Relaxed point defects in InPMgTe (Pmn21)

Each is one defect in a periodic cell, named by the atoms that it adds and removes. Nearby atoms may have rearranged, and its site needn't be the most stable one. Unless it was free, the lattice is the bulk crystal's, which may come from another functional.

One P vacancy (In12Mg12P11Te12, charge +3), relaxed in r2SCAN+rVV10:
47
Lattice="0 7.7166 -7.0362 0 7.7166 7.0362 12.8023 0 0" pbc="T T T"
P 4.291 8.468 -4.485
P 8.492 8.469 -4.485
Mg 4.354 10.834 -3.625
Mg 8.479 10.829 -3.61
In 6.391 7.403 -3.457
Mg 0.023 11.398 -3.506
In 2.71 7.056 -3.213
In 10.071 7.058 -3.21
Te 4.289 3.032 -1.026
Te 8.51 3.032 -1.035
P 6.393 7.028 -0.941
Te 4.279 10.744 -0.893
Te 8.517 10.743 -0.877
Te 12.8 10.726 -0.908
Te 12.797 3.073 -0.782
P 2.171 7.011 -0.798
P 10.616 7.012 -0.795
Mg 2.228 4.578 -0.197
Mg 6.402 4.614 -0.242
Mg 10.565 4.579 -0.191
Mg 2.156 12.315 -0.222
Mg 6.394 12.345 -0.183
Mg 10.643 12.315 -0.22
In 4.3 0.403 0.013
In 8.479 0.407 0.012
In 4.334 8.084 0.13
In 8.455 8.079 0.133
In 12.797 8.059 0.092
Te 6.422 4.679 2.53
Te 2.268 4.681 2.551
Te 10.569 4.666 2.556
P 4.313 8.417 2.621
P 8.478 8.417 2.624
P 12.793 8.369 2.636
Te 2.078 12.389 2.565
Te 10.757 12.405 2.566
Te 6.411 12.458 2.575
Mg 4.305 10.831 3.235
Mg 8.531 10.837 3.223
In 10.584 7.345 3.511
In 2.202 7.356 3.512
Mg 0.011 10.762 3.456
In 6.394 7.319 3.61
P 2.208 6.99 6.063
P 6.389 7.014 6.123
P 10.57 6.988 6.063
In 12.789 8.027 6.422

One P vacancy (In12Mg12P11Te12, charge -3), relaxed in r2SCAN+rVV10:
47
Lattice="0 7.7166 -7.0362 0 7.7166 7.0362 12.8023 0 0" pbc="T T T"
P 4.311 8.335 -4.434
P 8.482 8.332 -4.427
Mg 12.794 9.988 -3.878
Mg 4.272 10.749 -3.786
Mg 8.517 10.745 -3.782
In 6.394 7.315 -3.469
In 1.905 7.798 -3.43
In 10.889 7.789 -3.42
Te 0 3.171 -1.133
Te 0.005 10.71 -1.007
Te 4.256 10.796 -0.966
Te 8.552 10.79 -0.962
Te 4.258 3.068 -0.947
Te 8.542 3.065 -0.95
P 2.157 7.029 -0.872
P 10.638 7.019 -0.86
P 6.398 7.075 -0.903
Mg 2.097 4.64 -0.165
Mg 10.703 4.632 -0.159
Mg 6.401 4.652 -0.241
Mg 6.406 12.347 -0.206
Mg 2.09 12.391 -0.214
Mg 10.719 12.391 -0.221
In 4.241 0.328 0.08
In 8.563 0.328 0.086
In 12.798 8.028 0.111
In 4.239 8.08 0.09
In 8.557 8.075 0.094
In 0.001 0.625 0.453
Te 1.988 4.444 2.613
Te 10.803 4.44 2.619
Te 6.397 4.688 2.555
P -0.001 8.344 2.638
P 4.225 8.38 2.633
P 8.571 8.373 2.638
Te 6.405 12.278 2.585
Te 2.106 12.549 2.563
Te 10.699 12.545 2.554
Mg 0.001 10.847 3.151
Mg 4.143 10.834 3.299
Mg 8.665 10.828 3.296
In 2.114 7.224 3.617
In 10.688 7.223 3.621
In 6.397 7.396 3.598
P 6.405 7.047 6.122
P 2.078 7.095 6.146
P 10.731 7.1 6.152

One P vacancy (In12Mg12P11Te12, charge +1), relaxed in r2SCAN+rVV10:
47
Lattice="0 7.7166 -7.0362 0 7.7166 7.0362 12.8023 0 0" pbc="T T T"
In 12.682 8.161 -6.511
P 4.341 8.428 -4.466
P 8.509 8.441 -4.491
Mg 12.729 10.586 -4.03
Mg 4.259 10.829 -3.667
Mg 8.513 10.847 -3.726
In 10.56 7.312 -3.532
In 6.451 7.337 -3.424
In 2.611 7.074 -3.283
Te 0 10.698 -1.185
Te 4.261 3.072 -0.955
Te 8.56 3.076 -0.999
P 10.689 7.078 -0.991
P 6.409 7.066 -0.893
Te 4.261 10.784 -0.896
Te 8.531 10.798 -0.95
Te 0.007 3.048 -0.828
P 2.155 7.033 -0.831
Mg 10.717 12.346 -0.323
Mg 2.073 12.363 -0.32
Mg 6.42 4.631 -0.239
Mg 10.67 4.671 -0.229
Mg 6.403 12.377 -0.206
Mg 2.153 4.618 -0.112
In 4.231 0.364 0.017
In 8.514 0.381 0.005
In 4.293 8.109 0.14
In 8.555 8.115 0.058
In 12.782 8.147 0.054
Te 6.371 4.666 2.542
Te 10.668 4.659 2.549
Te 2.066 12.348 2.515
Te 10.73 12.382 2.49
P 8.558 8.374 2.599
P 12.794 8.404 2.595
Te 6.388 12.384 2.575
Te 2.07 4.613 2.653
P 4.222 8.349 2.673
Mg 4.25 10.782 3.303
Mg 8.549 10.808 3.262
Mg 12.773 10.768 3.445
In 6.406 7.34 3.571
In 10.694 7.363 3.638
In 2.056 7.354 3.698
P 6.377 7.057 6.103
P 10.7 7.086 6.185
P 1.995 7.117 6.265

One P vacancy (In12Mg12P11Te12, charge -1), relaxed in r2SCAN+rVV10:
47
Lattice="0 7.7166 -7.0362 0 7.7166 7.0362 12.8023 0 0" pbc="T T T"
In 12.475 7.938 -6.595
P 8.549 8.362 -4.488
P 4.376 8.395 -4.387
Te 2.013 4.909 -4.286
In 10.867 7.39 -3.869
Mg 8.635 10.789 -3.831
Mg 0.329 10.494 -3.671
Mg 4.393 10.799 -3.698
In 6.451 7.298 -3.446
In 1.984 7.979 -3.34
P 10.785 7.091 -1.154
Te 4.254 3.082 -0.951
Te 8.553 3.08 -0.987
Te 8.462 10.755 -1.04
P 2.174 7.049 -0.881
P 6.406 7.062 -0.902
Te 4.187 10.802 -0.894
Te 12.787 10.774 -0.917
Te 0.022 2.917 -0.824
Mg 10.754 4.675 -0.322
Mg 2.112 4.644 -0.174
Mg 6.402 4.644 -0.232
Mg 10.588 12.285 -0.243
Mg 6.359 12.371 -0.247
In 8.62 8.06 -0.058
In 8.441 0.364 0.02
Mg 2.067 12.386 -0.02
In 4.19 0.404 0.133
In 0.05 8.069 0.097
In 4.252 8.091 0.141
Te 10.912 4.471 2.505
P 8.572 8.313 2.512
Te 6.397 12.321 2.539
Te 10.675 12.288 2.54
Te 2.237 4.662 2.622
Te 6.49 4.693 2.553
P 12.782 8.348 2.644
P 4.194 8.426 2.686
Mg 8.531 10.723 3.27
Mg 4.135 10.901 3.295
Mg 0.04 10.768 3.394
In 10.665 7.211 3.547
In 6.382 7.391 3.554
In 2.07 7.326 3.745
P 10.514 6.959 6.062
P 6.297 7.074 6.093
P 1.974 7.09 6.32

One P vacancy (In12Mg12P11Te12, charge -2, atomic moments summing to 0.5 μB), loosely relaxed in r2SCAN+rVV10:
47
Lattice="0 7.7166 -7.0362 0 7.7166 7.0362 12.8023 0 0" pbc="T T T"
P 4.314 8.352 -4.401
P 8.514 8.368 -4.446
Mg 0.063 10.049 -3.923
Mg 8.544 10.787 -3.784
Mg 4.29 10.764 -3.741
In 10.828 7.574 -3.504
In 6.413 7.315 -3.449
In 1.929 7.738 -3.369
Te 0.013 3.154 -1.096
Te 12.798 10.693 -1.056
Te 8.551 3.075 -0.954
Te 8.526 10.802 -0.976
Te 4.268 3.066 -0.939
P 6.406 7.078 -0.893
P 10.68 7.059 -0.913
Te 4.245 10.803 -0.929
P 2.18 7.017 -0.841
Mg 10.71 12.363 -0.274
Mg 6.405 4.654 -0.226
Mg 10.71 4.653 -0.2
Mg 2.064 12.388 -0.208
Mg 6.391 12.366 -0.192
Mg 2.122 4.629 -0.14
In 4.216 0.35 0.106
In 8.538 0.344 0.058
In 0.035 8.048 0.107
In 4.255 8.091 0.117
In 8.563 8.103 0.059
In 12.662 0.601 0.41
Te 10.718 12.482 2.513
Te 2.024 4.475 2.636
Te 10.832 4.451 2.582
Te 6.405 4.69 2.565
P 8.565 8.368 2.607
P 12.795 8.35 2.632
Te 6.416 12.3 2.596
Te 2.116 12.549 2.574
P 4.215 8.375 2.664
Mg 0.043 10.831 3.185
Mg 4.162 10.832 3.311
Mg 8.643 10.81 3.298
In 10.679 7.235 3.59
In 6.395 7.389 3.603
In 2.088 7.256 3.664
P 6.372 7.062 6.133
P 10.68 7.072 6.116
P 2.021 7.116 6.212

One Te vacancy (In12Mg12P12Te11, charge -2), relaxed in r2SCAN+rVV10:
47
Lattice="0 7.7166 -7.0362 0 7.7166 7.0362 12.8023 0 0" pbc="T T T"
P 4.262 8.331 -4.425
P 8.545 8.326 -4.422
P 0.002 8.494 -4.254
Mg 4.252 10.744 -3.69
Mg 8.567 10.736 -3.676
In 6.401 7.301 -3.459
In 2.116 7.23 -3.436
In 10.689 7.22 -3.437
Mg 0.02 10.831 -2.944
Te 4.245 3.102 -0.975
Te 8.561 3.075 -0.972
Te 0.003 3.13 -0.926
P 10.681 7.023 -0.904
P 2.077 7.069 -0.902
P 6.39 7.089 -0.907
Te 4.094 10.843 -0.911
Te 8.721 10.836 -0.897
Mg 1.587 12.33 -0.542
Mg 11.254 12.286 -0.53
Mg 6.409 4.654 -0.235
In 12.747 8.719 -0.205
Mg 6.405 12.313 -0.245
Mg 2.113 4.707 -0.097
Mg 10.682 4.674 -0.079
In 4.201 8.082 0.027
In 8.577 8.072 0.031
In 4.268 0.386 0.065
In 8.542 0.364 0.071
In 12.8 0.492 0.189
Te 2.065 12.313 2.366
Te 10.743 12.308 2.367
P 12.792 8.342 2.523
Te 6.414 4.593 2.57
P 4.24 8.331 2.597
P 8.552 8.324 2.604
Te 6.406 12.305 2.562
Te 2.064 4.572 2.7
Te 10.759 4.561 2.718
Mg 4.192 10.769 3.247
Mg 8.617 10.763 3.249
Mg 0.002 10.708 3.334
In 2.061 7.347 3.63
In 6.395 7.329 3.571
In 10.729 7.34 3.641
P 6.401 7.039 6.121
P 2.11 7.103 6.182
P 10.7 7.066 6.192

One Te vacancy (In12Mg12P12Te11, charge -1, atomic moments summing to 0.4 μB), relaxed in r2SCAN+rVV10:
47
Lattice="0 7.7166 -7.0362 0 7.7166 7.0362 12.8023 0 0" pbc="T T T"
P 4.256 8.331 -4.434
P 8.549 8.329 -4.432
P 0 8.45 -4.285
Mg 4.26 10.747 -3.709
Mg 8.549 10.744 -3.701
In 6.402 7.302 -3.47
In 2.125 7.242 -3.438
In 10.679 7.237 -3.436
Mg 0.004 10.726 -3.008
Te 8.599 3.085 -0.95
Te 0.001 3.13 -0.922
Te 4.206 3.101 -0.949
P 2.081 7.086 -0.889
P 6.397 7.072 -0.918
P 10.708 7.072 -0.887
Te 4.131 10.826 -0.922
Te 8.677 10.825 -0.916
Mg 1.697 12.29 -0.469
Mg 11.126 12.267 -0.466
Mg 6.407 4.631 -0.25
In 12.786 8.641 -0.214
Mg 6.401 12.333 -0.225
Mg 2.087 4.709 -0.052
Mg 10.711 4.695 -0.051
In 4.232 8.094 0.034
In 8.56 8.09 0.036
In 4.247 0.366 0.054
In 8.559 0.353 0.057
In 12.8 0.486 0.162
Te 2.083 12.33 2.392
Te 10.724 12.327 2.392
P 12.796 8.407 2.481
Te 6.406 4.603 2.553
P 4.252 8.34 2.596
P 8.544 8.338 2.599
Te 6.402 12.307 2.575
Te 2.038 4.571 2.753
Te 10.768 4.568 2.754
Mg 0.002 10.759 3.345
Mg 4.202 10.771 3.276
Mg 8.603 10.769 3.275
In 6.398 7.316 3.572
In 2.068 7.367 3.583
In 10.726 7.361 3.587
P 6.4 7.048 6.118
P 2.082 7.076 6.139
P 10.723 7.058 6.141

One Mg vacancy (In12Mg11P12Te12, charge -2), loosely relaxed in r2SCAN+rVV10:
47
Lattice="0 7.7166 -7.0362 0 7.7166 7.0362 12.8023 0 0" pbc="T T T"
P 4.245 8.38 -4.412
P 8.552 8.379 -4.41
P 12.798 8.566 -4.406
Mg 4.171 10.83 -3.754
Mg 8.631 10.829 -3.754
In 2.036 7.383 -3.452
In 10.76 7.379 -3.452
In 6.398 7.363 -3.449
Te 0.004 10.723 -1.157
Te 0.001 3.074 -0.957
Te 4.241 3.092 -0.932
Te 8.564 3.09 -0.931
P 2.114 7.057 -0.896
P 6.397 7.068 -0.904
P 10.682 7.055 -0.895
Te 4.27 10.805 -0.944
Te 8.535 10.803 -0.944
Mg 2.03 12.312 -0.252
Mg 10.776 12.312 -0.258
Mg 6.402 4.647 -0.2
Mg 6.404 12.376 -0.198
Mg 2.095 4.67 -0.074
Mg 10.709 4.669 -0.073
In 4.233 0.371 0.081
In 8.562 0.371 0.083
In 12.8 0.37 0.138
In 4.244 8.108 0.065
In 8.551 8.106 0.064
In 12.799 8.217 0.082
Te 2.118 12.376 2.544
Te 10.688 12.374 2.54
Te 6.401 4.623 2.585
P 4.255 8.372 2.615
P 8.541 8.372 2.614
P 12.799 8.367 2.63
Te 6.402 12.353 2.592
Te 1.968 4.576 2.659
Te 10.835 4.576 2.66
Mg 0.001 10.773 3.317
Mg 4.228 10.788 3.318
Mg 8.578 10.788 3.319
In 2.128 7.22 3.545
In 10.669 7.221 3.546
In 6.399 7.332 3.576
P 2.121 7.039 6.121
P 10.674 7.042 6.122
P 6.398 7.079 6.132

One Mg vacancy (In12Mg11P12Te12, charge -1, atomic moments summing to 0.6 μB), loosely relaxed in r2SCAN+rVV10:
47
Lattice="0 7.7166 -7.0362 0 7.7166 7.0362 12.8023 0 0" pbc="T T T"
P 4.241 8.356 -4.41
P 8.555 8.35 -4.418
P 12.794 8.558 -4.403
Mg 4.136 10.779 -3.725
Mg 8.672 10.772 -3.735
In 2.034 7.364 -3.459
In 10.759 7.356 -3.464
In 6.398 7.338 -3.448
Te 0.007 10.738 -1.211
Te 12.796 3.045 -0.965
Te 4.216 3.103 -0.89
Te 8.567 3.099 -0.9
P 2.113 7.073 -0.9
P 6.398 7.075 -0.899
P 10.687 7.071 -0.906
Te 4.256 10.814 -0.938
Te 8.551 10.811 -0.947
Mg 10.783 12.326 -0.251
Mg 6.394 4.657 -0.199
Mg 2.02 12.327 -0.235
Mg 6.404 12.382 -0.182
Mg 2.043 4.682 -0.131
Mg 10.736 4.68 -0.143
In 4.233 0.373 0.086
In 8.559 0.369 0.077
In 4.244 8.115 0.06
In 8.553 8.11 0.054
In 12.8 8.235 0.052
In 12.797 0.356 0.153
Te 2.133 12.373 2.546
Te 10.683 12.365 2.535
Te 1.864 4.603 2.644
Te 6.404 4.593 2.602
Te 10.939 4.602 2.629
P 4.259 8.346 2.618
P 8.549 8.341 2.612
P 0.002 8.413 2.601
Te 6.407 12.321 2.608
Mg 0.007 10.806 3.318
Mg 4.224 10.769 3.349
Mg 8.589 10.764 3.338
In 2.099 7.294 3.576
In 6.403 7.31 3.589
In 10.708 7.29 3.569
P 2.117 7.045 6.128
P 10.679 7.044 6.121
P 6.395 7.081 6.141

One In vacancy (In11Mg12P12Te12, charge -3), relaxed in r2SCAN+rVV10:
47
Lattice="0 7.7166 -7.0362 0 7.7166 7.0362 12.8023 0 0" pbc="T T T"
P 12.799 8.306 -4.642
P 4.251 8.334 -4.43
P 8.545 8.335 -4.428
Mg 0.001 10.643 -3.786
Mg 4.231 10.756 -3.765
Mg 8.575 10.758 -3.768
In 6.398 7.339 -3.462
In 2.013 7.401 -3.454
In 10.785 7.402 -3.453
Te 0.001 10.82 -0.973
Te 4.234 10.815 -0.959
Te 8.571 10.815 -0.961
Te 4.268 3.102 -0.921
Te 8.539 3.1 -0.918
P 2.118 7.088 -0.898
P 6.402 7.089 -0.903
P 10.683 7.088 -0.897
Te 0.002 2.94 -0.841
Mg 2.014 4.639 -0.286
Mg 10.792 4.639 -0.286
Mg 6.403 4.665 -0.211
Mg 6.403 12.371 -0.242
Mg 2.104 12.501 -0.217
Mg 10.7 12.501 -0.216
In 4.186 0.301 0.035
In 8.618 0.298 0.038
In 4.247 8.113 0.078
In 8.557 8.113 0.079
In 0 8.151 0.126
Te 2.116 4.631 2.533
Te 10.689 4.633 2.533
Te 6.402 4.63 2.584
P 4.259 8.356 2.619
P 8.543 8.356 2.62
Te 2.127 12.338 2.59
Te 6.405 12.329 2.559
Te 10.68 12.337 2.592
P 0.001 8.356 2.655
Mg 4.244 10.772 3.344
Mg 8.564 10.771 3.346
Mg 0.003 10.765 3.476
In 6.4 7.345 3.607
In 2.141 7.288 3.71
In 10.663 7.29 3.71
P 6.402 7.081 6.142
P 2.005 7.182 6.203
P 10.8 7.183 6.204

One In vacancy (In11Mg12P12Te12, charge -2, atomic moments summing to 0.5 μB), relaxed in r2SCAN+rVV10:
47
Lattice="0 7.7166 -7.0362 0 7.7166 7.0362 12.8023 0 0" pbc="T T T"
P 0.007 8.28 -4.672
P 4.249 8.363 -4.397
P 8.554 8.357 -4.414
Mg 12.787 10.637 -3.842
Mg 4.218 10.785 -3.732
Mg 8.571 10.775 -3.736
In 6.407 7.349 -3.456
In 10.789 7.385 -3.466
In 2.011 7.4 -3.448
Te 12.785 10.792 -1.016
Te 4.268 3.129 -0.924
Te 8.538 3.112 -0.931
P 2.115 7.078 -0.896
P 6.401 7.102 -0.904
P 10.69 7.061 -0.91
Te 4.229 10.831 -0.934
Te 8.57 10.817 -0.94
Te 0.02 2.846 -0.816
Mg 1.996 4.629 -0.276
Mg 10.813 4.607 -0.29
Mg 6.412 4.69 -0.192
Mg 6.407 12.382 -0.224
Mg 10.715 12.454 -0.185
Mg 2.054 12.406 -0.149
In 4.253 0.418 0.085
In 8.595 0.375 0.062
In 4.244 8.117 0.072
In 8.566 8.108 0.067
In 12.796 8.142 0.103
Te 2.094 4.648 2.548
Te 10.683 4.638 2.523
Te 6.394 4.63 2.597
P 4.261 8.365 2.617
P 8.535 8.358 2.609
P 12.772 8.383 2.635
Te 2.12 12.339 2.628
Te 6.405 12.349 2.566
Te 10.687 12.331 2.604
Mg 4.259 10.779 3.332
Mg 8.553 10.772 3.327
Mg 0 10.772 3.501
In 2.108 7.33 3.62
In 6.4 7.339 3.599
In 10.651 7.294 3.673
P 2.187 7.077 6.131
P 6.403 7.095 6.143
P 10.72 7.137 6.174

One interstitial P atom (In12Mg12P13Te12, charge +1), relaxed in r2SCAN+rVV10:
49
Lattice="0 7.7166 -7.0362 0 7.7166 7.0362 12.8023 0 0" pbc="T T T"
P 12.409 6.975 -6.303
P 12.547 8.22 -4.461
P 4.221 8.407 -4.388
P 8.491 8.405 -4.246
Mg 12.708 10.728 -3.834
Mg 4.22 10.819 -3.65
Mg 8.458 10.811 -3.562
In 2.042 7.348 -3.461
In 6.34 7.354 -3.354
In 10.517 7.224 -3.22
Te 4.243 3.07 -0.959
Te 12.735 3.285 -0.981
Te 12.667 10.764 -1.008
P 2.135 7.187 -0.912
Te 4.053 10.942 -0.893
Te 8.476 3.1 -0.805
P 6.405 7.082 -0.834
Te 8.368 10.737 -0.808
P 10.66 7.032 -0.711
In 0.979 0.806 -0.633
Mg 2.176 4.769 -0.304
Mg 6.314 4.688 -0.121
Mg 10.508 12.291 -0.131
Mg 6.271 12.384 -0.134
Mg 1.793 12.565 -0.129
In 4.311 8.258 -0.011
In 4.553 0.44 0.136
Mg 10.519 4.673 0.078
In 0.005 8.142 0.162
In 8.527 8.09 0.221
In 8.542 0.463 0.283
Te 2.071 4.574 2.454
P 4.439 8.445 2.518
Te 6.356 4.668 2.648
Te 2.169 12.397 2.594
Te 6.422 12.417 2.635
P 0.137 8.384 2.728
Te 10.594 12.317 2.656
Te 10.602 4.711 2.817
P 8.635 8.373 2.765
In 2.385 7.257 3.34
Mg 0.021 10.844 3.261
Mg 4.312 10.814 3.303
Mg 8.482 10.776 3.452
In 6.471 7.348 3.651
In 10.8 7.42 3.79
P 2.754 6.92 5.826
P 6.583 7.057 6.186
P 10.639 7.056 6.418

One interstitial P atom (In12Mg12P13Te12, charge +3), loosely relaxed in r2SCAN+rVV10:
49
Lattice="0 7.7166 -7.0362 0 7.7166 7.0362 12.8023 0 0" pbc="T T T"
P 10.67 9.566 -5.235
P 8.807 8.418 -4.519
P 12.529 8.414 -4.519
P 4.271 8.543 -4.502
Mg 4.277 10.947 -3.734
Mg 0.261 10.783 -3.612
Mg 8.286 10.79 -3.607
In 2.335 7.357 -3.356
In 6.216 7.374 -3.355
In 10.667 6.992 -3.306
Te 8.506 3.037 -0.952
Te 4.258 3.065 -1.049
Te 4.261 10.787 -0.967
Te 0.022 3.035 -0.938
P 2.139 7.081 -0.878
P 6.392 7.076 -0.876
Te 0.019 10.741 -0.912
Te 8.505 10.744 -0.907
P 10.666 6.979 -0.798
Mg 2.16 4.636 -0.286
Mg 6.364 4.629 -0.293
Mg 10.665 12.324 -0.323
Mg 10.662 4.546 -0.178
Mg 2.147 12.343 -0.211
Mg 6.374 12.352 -0.222
In 0.053 0.322 -0.06
In 8.493 0.331 -0.065
In 4.271 0.428 0.008
In 4.268 8.148 0.101
In 8.533 8.081 0.08
In 12.8 8.085 0.078
Te 2.152 4.748 2.486
Te 6.398 4.75 2.477
Te 10.667 12.241 2.473
Te 6.478 12.523 2.548
Te 10.674 4.349 2.641
P 0.026 8.351 2.603
P 8.506 8.365 2.602
P 4.263 8.492 2.608
Te 2.048 12.505 2.56
Mg 4.268 10.945 3.219
Mg 0.022 10.767 3.329
Mg 8.495 10.782 3.316
In 2.182 7.382 3.592
In 6.353 7.386 3.588
In 10.665 7.598 3.641
P 2.187 7.019 6.106
P 6.356 7.029 6.1
P 10.671 7.028 6.079

One interstitial P atom (In12Mg12P13Te12, charge -1), loosely relaxed in r2SCAN+rVV10:
49
Lattice="0 7.7166 -7.0362 0 7.7166 7.0362 12.8023 0 0" pbc="T T T"
P 0.614 8.778 -4.825
P 11.218 9.011 -4.622
P 4.137 8.363 -4.463
P 8.155 8.297 -4.38
Mg 8.945 10.6 -3.784
Mg 4.283 10.782 -3.809
Mg 12.681 10.909 -3.667
In 2.068 7.293 -3.426
In 6.126 7.262 -3.409
In 10.218 7.239 -3.286
Te 12.756 3.097 -1.11
Te 4.283 10.711 -1.014
Te 8.568 10.724 -0.996
Te 4.25 3.021 -0.934
Te 8.505 3.02 -0.913
P 2.067 7.004 -0.905
P 6.331 6.98 -0.879
Te 0.006 10.744 -0.926
P 10.553 6.933 -0.813
Mg 2.176 12.31 -0.274
Mg 6.418 12.303 -0.26
Mg 10.664 12.38 -0.3
In 0.162 0.387 -0.154
Mg 2.083 4.579 -0.227
Mg 10.642 4.524 -0.08
Mg 6.376 4.589 -0.108
In 4.288 0.298 0.049
In 12.71 8.036 0.052
In 4.22 8.054 0.06
In 8.456 8.08 0.114
In 8.592 0.339 0.179
Te 2.126 4.664 2.539
Te 6.347 12.329 2.536
Te 2.182 12.359 2.509
Te 10.629 12.407 2.497
Te 10.691 4.936 2.642
P 4.306 8.345 2.579
P 0.012 8.447 2.569
P 8.441 8.46 2.63
Te 6.564 4.529 2.651
Mg 12.797 10.866 3.166
Mg 4.269 10.729 3.322
Mg 8.51 10.848 3.34
In 2.155 7.321 3.461
In 6.398 7.236 3.6
In 10.633 7.551 3.605
P 2.24 6.962 5.963
P 6.446 7.012 6.136
P 10.717 7.104 6.122

One interstitial P atom (In12Mg12P13Te12, charge -3), relaxed in r2SCAN+rVV10:
49
Lattice="0 7.7166 -7.0362 0 7.7166 7.0362 12.8023 0 0" pbc="T T T"
P 4.268 8.308 -4.403
P 0.218 8.192 -4.259
P 8.313 8.195 -4.258
Mg 8.866 10.67 -3.933
Mg 12.462 10.669 -3.943
Mg 4.265 10.73 -3.751
In 10.665 7.483 -3.503
In 2.263 7.166 -3.33
In 6.272 7.157 -3.336
Te 0.111 3.172 -1.196
Te 8.42 3.177 -1.209
Te 8.556 10.717 -1.074
Te 12.783 10.718 -1.079
Te 4.267 10.775 -0.96
P 10.667 6.88 -0.947
Te 4.263 3.029 -0.824
P 2.187 7.02 -0.786
P 6.339 7.015 -0.79
Mg 10.67 12.376 -0.442
Mg 2.079 12.386 -0.329
Mg 6.456 12.386 -0.333
Mg 2.132 4.624 -0.092
Mg 6.399 4.62 -0.096
Mg 10.663 4.356 0.014
In 8.587 8.028 0.028
In 12.742 8.035 0.032
In 4.264 0.233 0.078
In 4.267 8.113 0.197
In 8.775 0.625 0.256
In 12.56 0.614 0.259
P 10.663 2.183 1.464
Te 10.675 12.464 2.361
P 0.073 8.528 2.542
P 8.465 8.522 2.538
Te 2.294 12.292 2.459
Te 6.249 12.282 2.454
Te 2.023 4.553 2.671
Te 6.507 4.556 2.67
Te 10.663 5.161 2.708
P 4.27 8.254 2.73
Mg 0.032 10.948 3.104
Mg 8.513 10.945 3.09
Mg 4.269 10.645 3.437
In 10.673 7.716 3.605
In 2.055 7.308 3.663
In 6.486 7.31 3.662
P 10.666 7.102 6.061
P 2.001 7.127 6.2
P 6.53 7.13 6.201

One interstitial P atom (In12Mg12P13Te12, charge +2, atomic moments summing to 0.5 μB), loosely relaxed in r2SCAN+rVV10:
49
Lattice="0 7.7166 -7.0362 0 7.7166 7.0362 12.8023 0 0" pbc="T T T"
P 10.67 9.461 -4.952
P 8.697 8.357 -4.511
P 12.63 8.356 -4.513
P 4.263 8.485 -4.489
Mg 0.09 10.84 -3.68
Mg 8.459 10.84 -3.676
Mg 4.276 10.883 -3.719
In 2.263 7.339 -3.38
In 6.268 7.353 -3.379
In 10.661 6.989 -3.306
Te 4.268 3.077 -1.034
Te 0.014 10.75 -0.957
Te 4.268 10.793 -0.95
Te 8.521 10.753 -0.952
Te 0.009 3.064 -0.933
Te 8.528 3.064 -0.942
P 2.139 7.071 -0.886
P 6.391 7.072 -0.885
P 10.666 7.001 -0.806
Mg 2.16 4.637 -0.25
Mg 6.379 4.637 -0.259
Mg 10.671 12.347 -0.349
Mg 2.134 12.358 -0.238
Mg 6.399 12.361 -0.236
In 0.022 0.345 -0.07
In 8.512 0.35 -0.069
Mg 10.668 4.572 -0.135
In 4.266 0.422 0.009
In 0.011 8.102 0.079
In 4.267 8.139 0.09
In 8.518 8.103 0.081
Te 2.148 4.699 2.521
Te 6.403 4.697 2.511
Te 10.668 12.252 2.452
Te 2.069 12.462 2.541
Te 6.454 12.474 2.543
Te 10.676 4.692 2.645
P 0.027 8.391 2.598
P 4.264 8.447 2.603
P 8.5 8.398 2.599
Mg 4.265 10.892 3.228
Mg 0.026 10.782 3.339
Mg 8.498 10.791 3.33
In 2.158 7.364 3.569
In 6.373 7.361 3.568
In 10.664 7.462 3.569
P 2.17 7.039 6.093
P 6.363 7.041 6.092
P 10.666 7.049 6.071

One interstitial P atom (In12Mg12P13Te12, charge -2, atomic moments summing to 0.5 μB), loosely relaxed in r2SCAN+rVV10:
49
Lattice="0 7.7166 -7.0362 0 7.7166 7.0362 12.8023 0 0" pbc="T T T"
P 4.267 8.285 -4.416
P 0.176 8.193 -4.296
P 8.363 8.207 -4.295
Mg 4.272 10.709 -3.768
Mg 8.772 10.672 -3.833
Mg 12.559 10.652 -3.839
In 10.668 7.387 -3.477
In 2.24 7.133 -3.388
In 6.301 7.132 -3.4
Te 0.081 3.183 -1.157
Te 8.438 3.18 -1.173
Te 12.762 10.747 -1.022
Te 4.268 10.776 -0.984
Te 8.57 10.752 -1.02
P 10.666 6.907 -0.922
Te 4.256 3.027 -0.845
P 2.174 7.03 -0.837
P 6.357 7.032 -0.848
Mg 10.669 12.468 -0.433
Mg 2.093 12.372 -0.319
Mg 6.438 12.374 -0.31
Mg 2.139 4.642 -0.113
Mg 6.38 4.641 -0.129
Mg 10.653 4.44 -0.008
In 8.572 8.05 0.023
In 12.76 8.052 0.029
In 4.265 0.256 0.072
In 4.269 8.116 0.14
In 8.64 0.636 0.202
In 12.693 0.628 0.206
P 10.657 2.366 1.643
Te 10.676 12.426 2.379
P 0.076 8.487 2.547
P 8.468 8.478 2.543
Te 6.263 12.245 2.468
Te 2.279 12.256 2.461
Te 2.045 4.537 2.645
Te 6.489 4.549 2.635
P 4.269 8.237 2.683
Te 10.677 5.093 2.776
Mg 0.032 10.903 3.129
Mg 8.517 10.896 3.111
Mg 4.266 10.616 3.423
In 2.076 7.275 3.63
In 6.465 7.279 3.629
In 10.675 7.727 3.616
P 10.664 7.232 6.115
P 2.034 7.106 6.169
P 6.496 7.108 6.17
